Relaxed structures from a DFT study of these cases:
- an O vacancy with added H near the interface of amorphous HfO2 on amorphous Al2O3
- an O vacancy near the interface of amorphous HfO2 on amorphous Al2O3

They can include metastable forms and reference structures, such as a clean host or a free molecule. Learned potentials proposed many of the starting structures, and made any amorphous part.

A periodic cell (Al52HHf40O157, charge +3), relaxed in r2SCAN:
250
Lattice="11 0 0 0 11 0 0 0 23.3476" pbc="T T T"
Al 3.3 7.158 0.04
O 0.746 4.505 0.15
Hf 0.055 6.543 0.221
Hf 1.184 9.476 0.348
Hf 4.688 2.284 0.438
O 9.668 3.08 0.521
O 3.754 5.449 0.55
O 2.423 0.142 0.587
O 7.096 7.251 0.64
Hf 8.172 1.834 0.818
Hf 4.498 9.994 1.002
O 10.066 8.228 1.139
Hf 8.074 8.926 1.085
O 1.738 7.589 1.203
O 4.403 7.83 1.36
O 8.581 10.968 1.494
O 7.493 4.979 1.589
O 0.959 1.905 1.687
Hf 5.38 5.808 1.814
O 6.312 9.813 1.791
O 4.424 1.137 2.024
O 5.078 3.746 1.958
O 10.214 5.666 2.046
Hf 0.052 3.743 2.11
O 0.91 9.807 2.388
O 7.104 1.768 2.683
Hf 2.331 0.685 2.753
O 3.48 9.921 2.763
O 1.688 4.346 2.948
Hf 2.924 7.982 3.106
Hf 10.709 8.215 3.109
O 8.435 8.993 3.167
Hf 8.444 5.257 3.326
O 3.95 6.271 3.347
Hf 7.369 10.851 3.336
O 9.534 3.469 3.522
O 6.601 6.442 3.511
Hf 5.274 2.607 3.646
O 1.235 7.077 3.693
O 3.459 1.796 4.131
O 9.43 6.949 4.205
O 7.062 3.962 4.349
O 1.235 0.808 4.445
O 8.941 0.5 4.49
Hf 2.565 5.116 4.476
O 4.478 4.204 4.578
Hf 7.462 7.927 4.73
O 6.312 9.71 4.698
Hf 8.369 2.469 4.995
O 10.796 9.079 4.952
O 3.196 8.322 5.112
O 6.422 1.552 5.197
Hf 10.724 0.033 5.429
O 1.844 3.502 5.514
Hf 5.751 5.524 5.53
O 7.779 6.013 5.718
O 5.743 7.53 5.878
Hf 2.595 1.622 6.032
O 1.374 6.05 5.998
Hf 4.655 9.267 6.01
O 4.137 0.227 6.142
O 10.282 2.019 6.14
O 10.088 5.096 6.149
Hf 10.501 7.19 6.098
O 8.561 8.62 6.239
O 3.878 5.585 6.659
O 1.445 10.987 6.824
O 4.253 2.761 6.882
O 8.142 3.14 6.875
Hf 0.676 4.156 6.995
Hf 5.643 1.238 7.177
O 0.876 8.204 7.325
Hf 8.406 5.078 7.44
O 9.936 10.596 7.408
O 6.306 5.02 7.475
Hf 2.597 6.967 7.468
O 7.723 0.777 7.581
Hf 7.958 9.792 7.666
O 5.894 10.073 7.699
O 1.61 2.431 7.828
O 9.53 6.922 7.877
O 3.67 8.703 7.855
Hf 9.452 1.745 8.009
Hf 4.666 4.173 8.289
Hf 0.752 9.975 8.312
O 10.101 3.78 8.393
O 1.45 5.459 8.396
O 3.966 0.843 8.816
O 5.92 2.559 8.774
O 3.842 6.148 9.273
O 0.028 0.786 9.371
Hf 4.345 9.909 9.424
O 8.594 9.238 9.459
O 3.192 3.608 9.625
O 8.363 5.437 9.563
Hf 2.173 1.695 9.65
O 2.151 10.361 9.798
Hf 9.364 7.199 9.889
O 1.59 7.596 9.941
O 8.887 2.143 9.95
O 0.287 8.308 9.97
O 5.92 8.432 10.009
Hf 2.106 5.232 10.268
Hf 9.633 3.983 10.381
O 0.859 3.653 10.488
O 5.874 10.974 10.491
Hf 5.444 2.008 10.667
O 5.494 4.099 10.794
Hf 4.75 7.029 10.873
O 10.562 5.915 10.962
O 3.688 8.775 11.118
Hf 7.303 9.63 11.102
Hf 10.175 0.885 11.284
O 3.612 1.615 11.267
O 8.476 7.852 11.567
Hf 1.616 9.009 11.591
O 1.209 1.434 11.671
O 8.257 0.3 11.771
H 8.108 4.244 11.764
O 3.154 6.099 11.883
O 6.296 6.38 12.021
O 10.111 2.829 12.061
Al 6.524 4.577 12.084
O 10.949 10.113 12.057
Al 0.864 3.18 12.236
O 6.421 2.215 12.554
Al 10.773 6.218 12.728
Al 2.719 1.255 12.766
O 1.064 7.472 12.853
O 0.766 4.8 13.038
Al 7.528 7.27 13.003
O 6.845 9.056 12.99
O 2.123 10.437 13.198
Al 8.094 1.4 13.257
O 2.232 2.916 13.386
O 9.082 6.074 13.429
O 4.224 0.662 13.625
O 9.842 0.818 13.606
Al 2.765 6.611 13.603
O 6.697 4.595 13.862
O 3.53 8.22 13.947
Al 0.291 10.712 13.873
Al 5.591 1.636 14.079
O 8.63 2.836 14.249
Al 8.424 4.567 14.251
Al 3.602 10.034 14.28
O 6.979 0.546 14.404
O 4.431 5.902 14.366
Al 6.823 9.792 14.62
Al 1.538 4.11 14.687
O 6.817 7.26 14.745
O 0.854 1.206 14.888
Al 10.217 2.14 14.908
Al 4.917 7.568 14.987
Al 5.425 4.665 15.105
O 2.002 5.846 15.062
O 5.186 9.497 15.237
O 10.78 9.664 15.186
O 5.218 2.868 15.315
O 10.788 3.883 15.283
O 8.179 9.25 15.617
O 3.046 10.803 15.772
O 8.43 5.232 15.899
O 2.364 3.198 16.001
Al 8.173 7.418 15.98
Al 2.177 1.344 16.062
O 9.954 7.128 16.171
O 9.599 1.242 16.295
Al 9.302 10.445 16.377
Al 10.248 5.231 16.483
Al 0.064 8.489 16.487
O 4.319 7.348 16.643
Al 2.293 6.288 16.81
O 5.849 4.918 16.868
Al 4.321 10.35 17.023
Al 5.495 2.439 17.103
O 1.631 7.954 17.132
O 5.297 0.767 17.22
O 7.241 2.874 17.333
Al 7.613 4.671 17.388
O 0.735 5.545 17.35
O 7.335 7.214 17.529
Al 8.491 1.674 17.578
O 10.353 9.722 17.622
O 8.013 10.99 17.635
O 2.499 1.552 17.758
Al 2.552 3.394 17.791
Al 5.58 7.653 17.832
O 3.195 5.193 17.891
O 9.613 4.401 17.972
O 5.52 9.379 18.018
O 2.956 10.089 18.213
O 4.416 3.181 18.392
Al 4.896 4.994 18.457
Al 2.112 8.672 18.692
Al 6.88 10.255 18.73
O 1.182 3.556 18.947
Al 0.177 5.051 19.038
O 9.109 2.078 19.144
O 7.619 5.14 19.103
O 5.308 6.597 19.185
Al 10.692 10.396 19.24
Al 2.678 0.519 19.274
Al 7.996 6.992 19.312
O 9.717 6.906 19.519
O 7.636 8.868 19.542
O 0.85 0.656 19.556
Al 8.836 3.86 19.619
O 0.675 9.005 19.672
O 3.06 7.932 19.949
O 1.12 6.272 19.966
O 6.697 0.452 20.103
Al 1.001 2.327 20.209
O 2.756 2.01 20.296
O 5.363 4.442 20.273
Al 3.985 3.223 20.404
O 9.447 10.797 20.396
Al 0.005 7.575 20.456
Al 8.265 1.295 20.553
O 10.297 4.237 20.557
O 3.771 10.656 20.558
Al 2.688 6.322 20.792
O 7.87 3.07 20.916
Al 5.706 6.098 21.004
O 7.256 6.98 21.043
O 2.989 4.543 21.137
Al 7.237 8.724 21.249
Al 3.97 8.901 21.16
Al 5.279 0.316 21.271
O 5.072 2.256 21.445
O 5.655 9.387 21.561
Al 6.391 3.498 21.669
O 4.312 6.979 21.737
O 0.475 2.407 21.921
Al 9.555 10.632 22.141
O 0.087 8.101 22.172
O 8.48 1.009 22.331
Al 10.375 3.862 22.349
O 1.935 6.348 22.444
O 8.403 9.307 22.449
O 6.358 5.103 22.45
O 9.44 5.541 22.73
O 3.103 8.968 22.803
Al 2.507 4.558 22.911
O 0.091 10.958 22.906
O 5.152 0.392 23.052
O 2.814 2.79 23.249
Al 1.337 1.532 23.29
O 6.626 2.721 23.328
Al 7.772 5.74 23.319

A periodic cell (Al52HHf40O157, charge +3), relaxed in r2SCAN:
250
Lattice="11 0 0 0 11 0 0 0 23.3476" pbc="T T T"
Al 3.338 7.159 0.031
O 0.774 4.495 0.145
Hf 0.09 6.533 0.242
Hf 1.224 9.466 0.324
Hf 4.712 2.272 0.445
O 9.689 3.088 0.516
O 3.793 5.448 0.548
O 2.464 0.133 0.588
O 7.126 7.237 0.655
Hf 8.191 1.843 0.803
Hf 4.527 9.999 1.022
O 10.097 8.223 1.146
Hf 8.099 8.921 1.064
O 1.809 7.597 1.195
O 4.43 7.835 1.362
O 8.611 10.978 1.477
O 7.523 4.964 1.576
O 0.975 1.889 1.672
Hf 5.427 5.797 1.795
O 6.347 9.802 1.783
O 4.449 1.114 2.03
O 5.106 3.738 1.953
O 10.233 5.633 2.028
Hf 0.068 3.718 2.104
O 0.958 9.824 2.365
Hf 2.343 0.675 2.75
O 7.117 1.778 2.668
O 3.529 9.908 2.835
O 1.736 4.355 2.867
Hf 2.953 7.973 3.081
Hf 10.731 8.284 3.123
O 8.478 9.021 3.149
Hf 8.487 5.269 3.307
Hf 7.421 10.876 3.307
O 4.006 6.297 3.37
O 9.569 3.479 3.538
O 6.645 6.464 3.481
O 1.262 7.115 3.629
Hf 5.282 2.594 3.654
O 3.454 1.808 4.114
O 9.462 6.968 4.174
O 7.105 4.007 4.348
O 1.224 0.835 4.417
Hf 2.579 5.095 4.418
O 8.935 0.53 4.508
O 4.498 4.206 4.543
Hf 7.485 7.967 4.703
O 6.341 9.771 4.682
Hf 8.392 2.502 5.026
O 10.818 9.12 4.951
O 6.427 1.623 5.231
O 3.165 8.242 5.268
Hf 5.778 5.573 5.434
Hf 10.742 0.076 5.457
O 1.825 3.524 5.477
O 7.81 6.097 5.722
O 5.756 7.593 5.816
O 1.331 6.077 5.876
Hf 2.57 1.639 6.027
Hf 4.706 9.354 6.004
O 4.125 0.277 6.141
O 10.27 2.035 6.142
Hf 10.402 7.235 6.113
O 10.094 5.158 6.227
O 8.591 8.67 6.199
O 3.908 5.655 6.553
O 1.388 0.049 6.83
O 4.24 2.792 6.8
O 8.181 3.195 6.904
Hf 0.766 4.261 7
Hf 2.62 7.186 7.092
Hf 5.634 1.343 7.211
O 0.838 8.223 7.307
O 6.297 5.023 7.356
O 9.884 10.658 7.429
Hf 8.377 5.129 7.471
O 7.689 0.864 7.64
Hf 7.918 9.871 7.611
O 5.873 10.142 7.628
O 1.7 2.534 7.836
O 9.46 6.988 7.902
O 3.687 8.768 7.865
Hf 9.453 1.794 8.036
Hf 4.61 4.28 8.136
O 1.789 5.506 8.309
O 10.238 3.801 8.368
Hf 0.641 9.985 8.372
O 4.026 0.995 8.805
O 5.919 2.772 8.808
O 0.01 0.891 9.378
O 8.393 9.293 9.406
Hf 4.297 10.075 9.429
O 4.261 5.93 9.464
O 8.403 5.402 9.58
Hf 2.135 1.756 9.676
O 3.488 3.489 9.749
O 2.124 10.469 9.691
Hf 9.438 7.4 9.882
O 0.049 8.674 9.922
O 8.909 2.274 9.961
O 5.765 8.587 10.016
Hf 2.382 5.295 10.215
Hf 9.784 4.102 10.278
O 5.891 0.124 10.399
O 1.037 3.749 10.469
O 2.315 7.311 10.455
Hf 5.259 2.077 10.601
O 10.548 6.018 10.944
Hf 4.457 7.375 10.888
Hf 7.229 9.715 11.085
Hf 10.145 0.998 11.312
O 3.53 1.405 11.274
O 3.646 9.238 11.252
Hf 1.52 9.034 11.417
O 8.327 7.851 11.488
O 1.156 1.521 11.708
O 5.398 3.922 11.677
O 8.273 0.313 11.763
O 10.137 3.039 12.036
O 10.912 10.197 12.059
Al 0.913 3.301 12.224
H 6.077 3.434 12.234
O 3.425 5.816 12.198
O 5.907 6.69 12.189
O 6.404 1.955 12.623
Al 10.688 6.233 12.697
Al 2.651 1.22 12.81
Al 5.117 5.252 12.835
Al 7.415 7.318 12.941
O 0.956 7.525 12.872
O 6.87 9.132 13
O 0.834 4.928 13.06
O 2.061 10.402 13.223
Al 8.031 1.334 13.306
O 8.96 6.011 13.317
O 2.262 2.967 13.378
Al 2.428 6.65 13.547
O 9.836 0.886 13.586
O 4.146 0.646 13.71
Al 0.27 10.705 13.841
O 6.55 4.562 13.899
O 3.476 8.09 13.951
Al 5.58 1.511 14.151
O 8.584 2.845 14.236
Al 8.274 4.562 14.201
Al 3.537 9.971 14.268
O 4.527 5.687 14.505
O 6.992 0.468 14.551
Al 1.582 4.1 14.713
O 6.787 7.284 14.735
Al 6.803 9.705 14.673
O 0.878 1.208 14.856
Al 10.213 2.165 14.882
Al 4.862 7.483 14.99
O 2.044 5.836 15.098
O 5.127 9.419 15.226
O 10.743 9.675 15.179
O 10.83 3.87 15.269
Al 5.501 4.473 15.338
O 5.271 2.694 15.492
O 8.169 9.199 15.681
O 3.046 10.749 15.808
O 8.41 5.208 15.87
O 2.399 3.167 16.011
Al 8.174 7.368 15.964
Al 2.183 1.309 16.055
O 9.971 7.093 16.117
O 9.636 1.246 16.283
Al 10.27 5.212 16.446
Al 9.299 10.435 16.379
Al 0.06 8.476 16.466
O 4.271 7.231 16.645
Al 2.349 6.273 16.838
O 5.896 4.888 17
O 1.624 7.932 17.138
Al 4.292 10.266 17.055
Al 5.56 2.285 17.274
O 0.752 5.523 17.345
O 7.275 2.849 17.432
Al 7.679 4.684 17.449
O 5.38 0.601 17.499
O 7.347 7.121 17.521
O 8.046 0.011 17.645
Al 8.574 1.68 17.6
O 10.362 9.697 17.616
O 2.549 1.512 17.753
Al 2.573 3.349 17.802
Al 5.58 7.54 17.81
O 9.599 4.403 17.95
O 3.214 5.129 17.928
O 5.494 9.25 17.963
O 2.941 10.05 18.243
O 4.442 3.112 18.457
Al 4.909 4.928 18.536
Al 6.769 10.315 18.629
Al 2.093 8.637 18.708
O 1.176 3.513 18.927
Al 0.206 5.03 19.024
O 9.193 2.07 19.174
O 7.657 5.143 19.174
O 5.305 6.554 19.207
Al 10.689 10.367 19.233
Al 2.685 0.492 19.286
Al 8.004 7.018 19.314
O 0.853 0.63 19.536
O 9.72 6.943 19.521
O 7.584 8.901 19.471
Al 8.854 3.849 19.648
O 0.676 8.992 19.695
O 1.129 6.259 19.967
O 3.067 7.912 19.957
O 6.705 0.444 20.107
Al 0.983 2.294 20.198
O 2.739 1.984 20.312
O 5.366 4.419 20.315
Al 3.974 3.187 20.442
O 9.457 10.77 20.4
Al 8.283 1.266 20.542
Al 0.012 7.56 20.474
O 10.321 4.242 20.555
O 3.791 10.647 20.558
Al 2.703 6.307 20.796
O 7.869 3.037 20.903
Al 5.744 6.102 21.01
O 7.269 7.027 21.039
O 2.99 4.527 21.142
Al 7.255 8.779 21.19
Al 3.994 8.891 21.153
Al 5.299 0.301 21.282
O 5.075 2.237 21.469
O 5.668 9.392 21.569
Al 6.402 3.49 21.665
O 4.339 6.971 21.74
O 0.485 2.396 21.918
Al 9.584 10.63 22.142
O 0.124 8.092 22.189
O 8.514 1.01 22.327
Al 10.412 3.864 22.346
O 6.412 5.106 22.438
O 8.42 9.31 22.434
O 1.963 6.34 22.452
O 9.482 5.551 22.722
O 3.136 8.969 22.796
Al 2.533 4.553 22.921
O 0.131 10.953 22.891
O 5.191 0.38 23.068
Al 1.364 1.521 23.279
O 6.642 2.724 23.322
O 2.839 2.782 23.253
Al 7.816 5.741 23.314

A periodic cell (Al52HHf40O157, charge +2, net moment 1 μB), relaxed in r2SCAN:
250
Lattice="11 0 0 0 11 0 0 0 23.3476" pbc="T T T"
Al 3.318 7.173 0.03
O 0.766 4.523 0.15
Hf 0.074 6.564 0.232
Hf 4.712 2.32 0.448
Hf 1.205 9.495 0.354
O 9.687 3.1 0.524
O 3.779 5.466 0.54
O 2.44 0.166 0.569
O 7.122 7.26 0.663
Hf 8.19 1.854 0.819
Hf 4.534 10.006 0.98
Hf 8.093 8.946 1.089
O 1.76 7.6 1.192
O 10.089 8.251 1.154
O 4.43 7.848 1.338
O 8.603 10.986 1.49
O 7.514 4.989 1.597
O 0.985 1.932 1.682
Hf 5.398 5.838 1.828
O 6.333 9.826 1.81
O 4.445 1.172 2.024
O 5.104 3.775 1.956
O 10.232 5.685 2.043
Hf 0.083 3.767 2.123
O 0.947 9.811 2.394
Hf 2.364 0.717 2.747
O 7.117 1.786 2.675
O 3.507 9.955 2.715
O 1.706 4.398 2.955
Hf 2.941 8.028 3.095
Hf 10.729 8.238 3.137
O 8.462 9.018 3.175
Hf 8.468 5.278 3.33
O 3.973 6.321 3.348
Hf 7.396 10.879 3.355
O 9.563 3.494 3.531
O 6.631 6.473 3.517
Hf 5.288 2.631 3.659
O 1.265 7.098 3.704
O 3.467 1.836 4.118
O 9.457 6.962 4.217
O 1.257 0.832 4.43
O 7.096 3.998 4.351
O 8.961 0.531 4.499
Hf 2.586 5.174 4.497
O 4.503 4.252 4.551
Hf 7.499 7.956 4.75
O 6.396 9.761 4.776
Hf 8.39 2.498 5.013
O 10.822 9.101 4.974
O 3.224 8.442 5.051
O 6.442 1.598 5.198
Hf 10.765 0.068 5.45
O 1.87 3.53 5.489
Hf 5.767 5.571 5.511
O 7.789 6.054 5.749
O 5.76 7.576 5.871
Hf 2.608 1.623 6.041
O 4.167 0.262 6.072
O 10.299 2.049 6.147
O 1.397 6.087 6.051
Hf 10.512 7.214 6.141
Hf 4.654 9.302 6.053
O 10.098 5.141 6.17
O 8.613 8.6 6.268
O 3.878 5.661 6.598
O 1.397 0.037 6.835
O 4.281 2.801 6.79
O 8.17 3.184 6.886
Hf 0.722 4.198 6.971
Hf 5.629 1.295 7.213
O 6.301 5.007 7.441
O 0.91 8.192 7.384
O 9.886 10.639 7.413
Hf 8.401 5.107 7.47
O 7.697 0.854 7.576
Hf 2.628 6.981 7.598
Hf 7.9 9.859 7.595
O 5.86 10.167 7.703
O 1.697 2.528 7.828
O 9.539 6.904 7.93
O 3.699 8.733 7.905
Hf 9.445 1.77 8.022
Hf 4.634 4.194 8.2
O 10.181 3.792 8.357
O 1.591 5.378 8.433
Hf 0.651 9.966 8.363
O 3.855 0.906 8.609
O 5.867 2.651 8.862
O 4.071 6.005 9.231
O 0.01 0.871 9.357
O 8.38 9.279 9.388
Hf 4.292 10.125 9.455
Hf 2.163 1.718 9.633
O 8.354 5.357 9.626
O 2.102 10.418 9.733
O 3.445 3.534 9.812
O 8.894 2.236 9.941
Hf 9.441 7.388 9.892
O 0.002 8.686 9.944
O 5.772 8.593 10
O 2.28 7.324 10.204
Hf 9.774 4.054 10.284
Hf 2.291 5.233 10.309
O 5.872 0.167 10.414
O 0.974 3.681 10.472
H 6.628 4.738 10.645
Hf 5.394 2.205 10.825
Hf 4.455 7.345 10.786
O 10.581 5.993 10.924
O 5.841 4.33 11.056
Hf 7.208 9.732 11.063
O 3.605 1.363 11.189
Hf 10.17 0.928 11.29
O 3.636 9.145 11.257
Hf 1.516 8.991 11.398
O 8.31 7.849 11.483
O 1.197 1.455 11.656
O 8.291 0.298 11.761
O 10.118 2.944 12.019
O 3.436 5.832 12.069
O 10.936 10.155 12.093
Al 0.89 3.196 12.22
O 5.878 6.696 12.154
O 6.488 2.043 12.565
Al 2.721 1.188 12.735
Al 5.214 5.079 12.671
Al 10.753 6.184 12.687
O 1.079 7.436 12.813
Al 7.367 7.339 12.915
O 0.847 4.834 13.014
O 6.845 9.157 12.984
O 2.095 10.427 13.229
Al 8.08 1.376 13.283
O 9.032 5.982 13.299
O 2.215 2.862 13.387
O 4.229 0.633 13.626
O 9.864 0.878 13.589
Al 2.607 6.631 13.561
O 6.582 4.579 13.857
Al 0.305 10.713 13.862
O 3.52 8.137 13.955
Al 5.585 1.633 14.066
O 8.621 2.86 14.237
Al 8.299 4.573 14.183
Al 3.591 10.001 14.251
O 4.517 5.749 14.369
O 6.988 0.548 14.499
Al 6.813 9.795 14.637
Al 1.588 4.08 14.678
O 6.818 7.273 14.704
O 0.851 1.191 14.932
Al 10.226 2.162 14.9
Al 4.918 7.506 14.946
O 2.052 5.822 15.065
Al 5.444 4.502 15.241
O 5.17 9.448 15.229
O 10.761 9.667 15.179
O 10.849 3.871 15.274
O 5.273 2.716 15.48
O 8.168 9.24 15.64
O 3.111 10.816 15.778
O 8.429 5.211 15.858
Al 8.18 7.405 15.939
Al 2.203 1.338 16.049
O 2.422 3.189 15.998
O 9.967 7.112 16.118
O 9.611 1.253 16.286
Al 10.27 5.218 16.435
Al 9.3 10.447 16.377
Al 0.064 8.484 16.469
O 4.298 7.235 16.594
Al 2.347 6.281 16.807
O 5.88 4.904 16.93
Al 4.309 10.304 17.046
O 1.636 7.944 17.123
Al 5.559 2.313 17.248
O 0.756 5.54 17.328
O 7.273 2.868 17.426
Al 7.658 4.694 17.407
O 5.393 0.629 17.528
O 7.344 7.166 17.491
O 8.038 0.013 17.646
Al 8.556 1.685 17.603
O 10.361 9.711 17.616
O 2.557 1.539 17.748
Al 2.581 3.375 17.79
Al 5.577 7.566 17.779
O 3.215 5.157 17.91
O 9.617 4.417 17.951
O 5.476 9.272 17.966
O 2.932 10.077 18.215
O 4.446 3.142 18.437
Al 4.918 4.954 18.498
Al 6.748 10.343 18.632
Al 2.096 8.659 18.692
O 1.187 3.534 18.923
Al 0.207 5.041 19.009
O 7.647 5.164 19.128
O 9.185 2.082 19.169
O 5.31 6.576 19.176
Al 10.689 10.389 19.234
Al 2.687 0.514 19.274
Al 7.983 7.048 19.295
O 0.854 0.653 19.533
O 9.699 6.984 19.512
O 7.557 8.928 19.476
Al 8.85 3.873 19.628
O 0.68 9.011 19.684
O 3.066 7.933 19.942
O 1.116 6.281 19.95
O 6.702 0.464 20.116
Al 0.99 2.318 20.199
O 2.747 2.006 20.304
O 5.364 4.447 20.296
Al 3.978 3.218 20.428
O 9.458 10.786 20.404
Al 8.281 1.288 20.547
Al -0.001 7.583 20.462
O 3.793 10.663 20.543
O 10.316 4.26 20.55
Al 2.692 6.329 20.782
O 7.867 3.064 20.889
Al 5.733 6.121 20.998
O 7.253 7.045 21.02
O 2.982 4.55 21.128
Al 7.237 8.794 21.198
Al 3.982 8.906 21.152
Al 5.291 0.333 21.281
O 5.077 2.27 21.458
O 5.651 9.411 21.596
Al 6.406 3.513 21.663
O 4.327 6.989 21.725
O 0.483 2.419 21.916
Al 9.566 10.64 22.149
O 0.091 8.11 22.176
O 8.506 1.03 22.329
Al 10.396 3.883 22.352
O 6.408 5.128 22.428
O 1.95 6.363 22.434
O 8.397 9.328 22.444
O 9.461 5.558 22.729
O 3.111 8.981 22.79
Al 2.522 4.578 22.911
O 0.104 10.968 22.909
O 5.187 0.425 23.061
O 2.834 2.812 23.245
Al 1.357 1.553 23.287
O 6.65 2.748 23.321
Al 7.799 5.753 23.335
